Relaxed structures from a DFT study of Sn on B's site beside an adatom of H in free-standing monolayer h-BN

They can include metastable forms and reference structures, such as a clean host or a free molecule. Learned potentials proposed many of the starting structures, and made any amorphous part.

A slab (B80HN81Sn, charge +1, net moment 1 μB), relaxed in rev-vdW-DF2:
163
Lattice="22.5838 0 0 -11.2919 19.5581 0 0 0 16" pbc="T T F"
H -10.798 19.274 6.786
N 5.02 5.798 7.023
N 7.529 5.797 7.018
N 10.039 5.796 7.04
B 3.766 6.524 7.013
B 6.274 6.521 7.001
B 8.785 6.521 7.015
N 1.253 7.97 7.012
N 3.764 7.971 6.976
N 6.274 7.969 6.972
N 8.784 7.968 6.996
N 11.293 7.967 7.036
B -0.001 8.694 7.024
B 2.508 8.694 6.979
B 5.019 8.695 6.963
B 7.529 8.693 6.977
B 10.037 8.691 7.012
N -2.51 10.141 7.043
N -0.001 10.142 6.999
N 2.508 10.143 6.963
N 5.018 10.142 6.953
N 7.528 10.141 6.973
N 10.037 10.141 7.014
B -1.257 10.866 7.017
B 1.254 10.867 6.978
B 3.764 10.866 6.957
B 6.272 10.865 6.965
B 8.782 10.865 7
B 11.292 10.863 7.045
N -1.255 12.315 7.015
N 1.254 12.316 6.982
N 3.763 12.316 6.967
N 6.271 12.314 6.981
N 8.781 12.313 7.024
B -2.51 13.04 7.039
B 0 13.039 7.004
B 2.508 13.039 6.983
B 5.017 13.04 6.986
B 7.525 13.035 7.018
N 0 14.489 7.021
N 2.509 14.489 7.01
N 5.017 14.489 7.022
B -1.255 15.213 7.045
B 1.254 15.214 7.027
B 3.763 15.213 7.037
B 7.536 0.003 7.116
B 10.04 0.002 7.09
B 12.548 0.003 7.111
N 7.53 1.452 7.102
N 10.04 1.451 7.09
N 12.55 1.45 7.123
B 6.277 2.178 7.113
B 8.786 2.177 7.083
B 11.296 2.174 7.099
N 3.766 3.629 7.147
N 6.275 3.625 7.079
N 8.785 3.624 7.062
N 11.294 3.623 7.089
B 7.532 4.349 7.05
B 10.039 4.347 7.061
B 12.549 4.347 7.109
B 2.513 4.36 7.137
B 5.022 4.352 7.079
N -0.002 5.8 7.146
N 2.511 5.803 7.053
N 12.548 5.795 7.087
B -1.259 6.523 7.137
B 1.255 6.525 7.064
B 11.295 6.519 7.052
B 13.802 6.518 7.104
N -3.765 7.967 7.109
N -1.257 7.969 7.069
N 13.802 7.967 7.08
N 16.311 7.966 7.11
B -5.02 8.691 7.095
B -2.511 8.694 7.072
B 12.547 8.691 7.054
B 15.057 8.69 7.087
N -5.018 10.14 7.072
N 12.547 10.14 7.054
N 15.056 10.139 7.076
B -6.273 10.863 7.077
B -3.764 10.865 7.055
B 13.8 10.862 7.073
N -6.272 12.311 7.085
N -3.764 12.314 7.054
N 11.291 12.312 7.075
N 13.8 12.312 7.093
B -7.526 13.031 7.107
B -5.019 13.037 7.078
B 10.034 13.034 7.079
B 12.545 13.034 7.107
N -7.525 14.481 7.141
N -5.018 14.487 7.095
N -2.509 14.488 7.052
N 7.522 14.484 7.061
N 10.033 14.484 7.149
B -6.271 15.209 7.128
B -3.762 15.212 7.082
B 6.269 15.21 7.075
B 8.773 15.203 7.143
N -6.271 16.66 7.147
N -3.763 16.662 7.099
N -1.254 16.662 7.064
N 1.255 16.662 7.057
N 3.763 16.663 7.085
B -5.014 17.386 7.132
B -2.507 17.387 7.087
B 0.001 17.386 7.069
B 2.508 17.387 7.088
N -5.011 18.836 7.147
N -2.506 18.836 7.096
N 0.002 18.836 7.087
N 2.51 18.836 7.125
B 2.55 0.018 7.22
B 5.036 0.007 7.181
B 15.056 0.001 7.185
N 5.02 1.454 7.164
N 15.06 1.45 7.213
B 3.768 2.183 7.212
B 13.804 2.174 7.163
N 13.804 3.622 7.156
B 15.059 4.345 7.189
N -2.511 5.797 7.203
N 15.057 5.794 7.151
N 17.566 5.792 7.203
B -3.765 6.52 7.172
B 16.312 6.518 7.153
N 12.543 14.485 7.161
B 11.286 15.205 7.214
B 13.804 15.194 7.178
N -8.776 16.646 7.207
N 6.268 16.661 7.158
B 12.551 17.342 7.22
B -7.52 17.381 7.181
B 5.014 17.388 7.151
N -9.978 18.801 7.172
N -7.511 18.837 7.208
N 5.016 18.835 7.216
B 17.557 0.001 7.334
N 2.508 1.46 7.333
B 16.314 2.175 7.288
N 1.261 3.647 7.256
N 16.312 3.622 7.263
B 17.566 4.343 7.283
B -2.513 4.354 7.325
B -0.002 4.359 7.271
N 8.764 16.643 7.264
N 11.282 16.658 7.335
B 7.516 17.381 7.28
N 17.568 1.45 7.39
N -1.259 3.636 7.392
N 18.822 3.62 7.385
N 7.514 18.832 7.4
B 1.256 2.221 7.497
B 18.829 2.169 7.497
B 9.997 17.361 7.502
N 20.078 1.448 7.699
B -1.246 2.207 7.679
B 8.758 19.535 7.683
N 0.035 1.6 7.924
N 9.925 18.729 7.927
Sn -11.12 19.461 9.214

A slab (B80HN81Sn), relaxed in rev-vdW-DF2:
163
Lattice="22.5838 0 0 -11.2919 19.5581 0 0 0 16" pbc="T T F"
H -10.812 19.281 6.798
B 5.018 8.694 6.946
N 2.507 10.143 6.937
N 5.017 10.142 6.931
B 3.762 10.867 6.931
B 6.272 10.865 6.947
N 3.761 12.316 6.937
N 2.51 5.804 7.044
N 5.019 5.798 7.018
N 7.529 5.796 7.018
N 10.039 5.795 7.046
B 3.764 6.524 7.001
B 6.274 6.521 6.996
B 8.784 6.519 7.017
N 1.252 7.971 6.994
N 3.763 7.971 6.957
N 6.273 7.969 6.962
N 8.783 7.968 6.996
N 11.293 7.966 7.046
B -0.003 8.694 7.008
B 2.507 8.694 6.958
B 7.528 8.692 6.97
B 10.038 8.691 7.018
N -2.511 10.142 7.034
N -0.003 10.143 6.979
N 7.527 10.141 6.962
N 10.037 10.14 7.019
B -1.257 10.866 7.001
B 1.252 10.867 6.953
B 8.782 10.864 6.996
N -3.766 12.314 7.049
N -1.257 12.316 6.997
N 1.252 12.316 6.954
N 6.27 12.313 6.958
N 8.781 12.313 7.019
B -2.511 13.039 7.027
B -0.002 13.04 6.98
B 2.507 13.041 6.953
B 5.016 13.04 6.958
B 7.524 13.036 7.002
N -2.511 14.489 7.039
N -0.002 14.489 6.997
N 2.507 14.489 6.979
N 5.015 14.488 6.995
N 7.521 14.482 7.045
B -1.256 15.213 7.027
B 1.253 15.214 7.001
B 3.761 15.214 7.008
N -1.256 16.662 7.048
N 1.253 16.662 7.033
B 7.534 0.003 7.116
B 10.041 0.002 7.084
B 12.549 0.001 7.101
N 12.55 1.449 7.121
N 7.53 1.451 7.106
N 10.04 1.45 7.088
B 6.275 2.178 7.119
B 8.786 2.175 7.085
B 11.296 2.174 7.1
N 6.275 3.625 7.085
N 8.785 3.623 7.066
N 11.295 3.622 7.094
B 7.53 4.348 7.054
B 10.041 4.346 7.067
B 12.551 4.345 7.118
B 2.51 4.36 7.138
B 5.02 4.35 7.083
N -0.003 5.803 7.139
N 12.549 5.793 7.1
B -1.258 6.522 7.132
B 1.251 6.523 7.053
B 11.295 6.518 7.062
B 13.805 6.516 7.118
N -3.765 7.967 7.11
N -1.257 7.97 7.059
N 13.803 7.965 7.094
N 16.312 7.964 7.121
B -5.018 8.69 7.102
B -2.511 8.692 7.066
B 12.548 8.689 7.067
B 15.058 8.688 7.1
N -5.019 10.139 7.076
N 12.547 10.139 7.067
N 15.056 10.138 7.089
B -6.273 10.862 7.085
B -3.765 10.865 7.052
B 11.291 10.863 7.055
B 13.801 10.862 7.086
N -6.273 12.311 7.092
N 11.29 12.311 7.086
N 13.8 12.312 7.107
B -5.019 13.037 7.078
B 10.034 13.036 7.084
B 12.543 13.034 7.121
B 15.056 13.032 7.117
N -7.527 14.481 7.149
N -5.02 14.487 7.094
B -6.273 15.209 7.131
B -3.765 15.212 7.075
B 6.268 15.213 7.054
B 8.771 15.204 7.14
N -6.274 16.661 7.146
N -3.765 16.662 7.093
N 3.761 16.662 7.06
N 6.265 16.659 7.14
B -5.016 17.386 7.13
B -2.508 17.387 7.078
B 0 17.387 7.051
B 2.508 17.387 7.066
B 5.015 17.387 7.133
N -5.013 18.836 7.148
N -2.507 18.835 7.091
N 0.001 18.835 7.075
N 2.51 18.835 7.11
B 2.543 0.022 7.222
B 5.032 0.007 7.186
B 15.058 0.001 7.176
N 15.061 1.449 7.214
N 5.019 1.454 7.173
B 3.764 2.183 7.226
B 13.807 2.172 7.166
N 3.766 3.629 7.155
N 13.805 3.621 7.165
B 15.061 4.343 7.203
N -2.51 5.796 7.204
N 15.059 5.792 7.166
N 17.568 5.79 7.214
B -3.764 6.518 7.176
B 16.314 6.514 7.166
N 10.032 14.482 7.157
N 12.542 14.484 7.174
B 11.283 15.207 7.227
B 13.802 15.197 7.187
N -8.78 16.647 7.209
B 12.544 17.344 7.222
B -7.525 17.383 7.18
N -9.981 18.801 7.153
N -7.514 18.838 7.208
N 5.017 18.834 7.204
B 17.563 -0.002 7.334
B 16.319 2.17 7.299
N 16.314 3.62 7.279
N 1.261 3.651 7.261
B -2.509 4.349 7.333
B 17.572 4.34 7.299
B -0.004 4.359 7.273
N 8.761 16.64 7.262
B 7.515 17.382 7.275
N 17.571 1.447 7.402
N 2.507 1.462 7.35
N -1.257 3.636 7.405
N 18.824 3.617 7.401
N 11.279 16.656 7.352
N 7.515 18.829 7.406
B 1.252 2.228 7.529
B 18.835 2.164 7.52
B 9.989 17.36 7.531
N 20.082 1.444 7.742
B -1.236 2.207 7.718
B 8.762 19.525 7.719
N 0.044 1.606 7.963
N 9.923 18.717 7.964
Sn -11.115 19.457 9.202

A slab (B80HN81Sn, charge -1, net moment 1 μB), relaxed in rev-vdW-DF2:
163
Lattice="22.5838 0 0 -11.2919 19.5581 0 0 0 16" pbc="T T F"
N -9.976 18.798 6.677
H -10.862 19.309 6.706
B 3.761 6.519 6.833
B 6.27 6.517 6.842
N 1.253 7.971 6.81
N 3.763 7.971 6.794
N 6.272 7.968 6.815
B -0.002 8.691 6.816
B 2.507 8.692 6.786
B 5.017 8.693 6.794
B 7.527 8.693 6.827
N -2.51 10.141 6.828
N -0.002 10.142 6.787
N 2.507 10.143 6.766
N 5.017 10.142 6.78
N 7.527 10.141 6.82
B -3.765 10.865 6.841
B -1.256 10.865 6.8
B 1.253 10.866 6.771
B 3.762 10.866 6.771
B 6.272 10.867 6.801
B 8.782 10.869 6.849
N -3.764 12.314 6.83
N -1.256 12.315 6.793
N 1.253 12.315 6.772
N 3.761 12.315 6.777
N 6.27 12.314 6.811
B -5.02 13.039 6.849
B -2.511 13.039 6.813
B -0.002 13.039 6.787
B 2.508 13.04 6.783
B 5.017 13.041 6.805
N -2.509 14.487 6.821
N -0.001 14.488 6.804
N 2.507 14.488 6.808
N 5.015 14.487 6.838
B -3.765 15.212 6.842
B -1.256 15.212 6.823
B 1.254 15.213 6.821
B 3.763 15.214 6.845
N -1.255 16.66 6.847
B 2.504 0.004 6.888
B 5.015 -0.001 6.914
B 7.526 -0.001 6.895
B 10.037 -0.001 6.897
B 12.549 -0.001 6.929
N 5.014 1.449 6.923
N 7.526 1.448 6.9
N 10.038 1.448 6.911
B 6.264 2.171 6.907
B 8.78 2.171 6.904
B 11.294 2.171 6.933
N 6.272 3.622 6.899
N 8.783 3.621 6.899
N 11.294 3.621 6.934
B 2.503 4.349 6.947
B 5.011 4.342 6.902
B 7.524 4.344 6.887
B 10.038 4.344 6.909
N -0.002 5.801 6.94
N 2.509 5.802 6.863
N 5.017 5.795 6.853
N 7.527 5.795 6.865
N 10.038 5.794 6.896
N 12.549 5.793 6.94
B -1.255 6.517 6.931
B 1.251 6.519 6.866
B 8.782 6.518 6.87
B 11.294 6.518 6.909
B 13.806 6.516 6.949
N -3.764 7.967 6.908
N -1.256 7.97 6.86
N 8.783 7.968 6.853
N 11.293 7.967 6.892
N 13.803 7.966 6.92
N 16.312 7.965 6.929
B -5.017 8.69 6.901
B -2.51 8.69 6.863
B 10.037 8.693 6.869
B 12.548 8.693 6.9
B 15.058 8.691 6.913
N -5.018 10.14 6.868
N 10.037 10.141 6.866
N 12.547 10.141 6.889
N 15.056 10.14 6.89
B -6.273 10.865 6.874
B 11.292 10.87 6.884
B 13.801 10.868 6.889
N -6.273 12.313 6.865
N 8.781 12.315 6.866
N 11.291 12.315 6.9
N 13.8 12.315 6.888
B -7.529 13.04 6.882
B 7.526 13.041 6.852
B 10.036 13.047 6.912
B 12.544 13.048 6.903
N -7.526 14.485 6.89
N -5.018 14.486 6.851
N 7.521 14.484 6.889
N 12.543 14.491 6.923
B -8.784 15.215 6.912
B -6.275 15.214 6.87
B 6.271 15.215 6.896
N -8.78 16.653 6.895
N -6.272 16.659 6.87
N -3.763 16.66 6.858
N 1.254 16.661 6.855
N 3.761 16.66 6.893
B -7.533 17.388 6.879
B -5.022 17.385 6.875
B -2.511 17.385 6.863
B 0 17.385 6.865
B 2.51 17.385 6.895
B 12.54 17.386 6.891
N -7.521 18.835 6.894
N -5.016 18.833 6.897
N -2.508 18.833 6.883
N 0.001 18.833 6.895
N 2.51 18.833 6.939
N 12.55 1.448 6.953
N 15.062 1.447 7.038
B 3.744 2.167 6.987
B 13.809 2.17 6.997
N 3.762 3.624 6.957
N 13.805 3.62 6.998
B 12.551 4.343 6.957
B 15.065 4.341 7.026
N -2.509 5.796 6.997
N 15.059 5.792 6.988
N 17.569 5.79 7.017
B -3.76 6.515 6.974
B 16.317 6.513 6.978
N 10.034 14.488 6.971
B 8.777 15.215 6.968
B 11.287 15.232 6.995
N 6.266 16.658 6.972
B 5.019 17.386 6.963
N 5.018 18.832 7.026
B 3.769 19.556 7.002
N 2.497 1.451 7.079
B 16.326 2.167 7.111
N 1.259 3.643 7.058
N 16.316 3.619 7.091
B -2.502 4.342 7.122
B -0.001 4.349 7.068
B 17.579 4.336 7.1
N 8.766 16.645 7.08
N 11.284 16.67 7.088
B 7.525 17.384 7.094
B 6.28 19.553 7.143
N 17.574 1.445 7.199
N -1.254 3.633 7.187
N 18.827 3.616 7.187
N 7.518 18.828 7.207
B 1.243 2.198 7.315
B 18.849 2.157 7.301
B 10.011 17.383 7.328
N 20.087 1.443 7.505
B -1.219 2.194 7.508
B 8.784 19.519 7.518
N 0.046 1.588 7.763
N 9.942 18.727 7.77
Sn 22.517 0.046 9.323
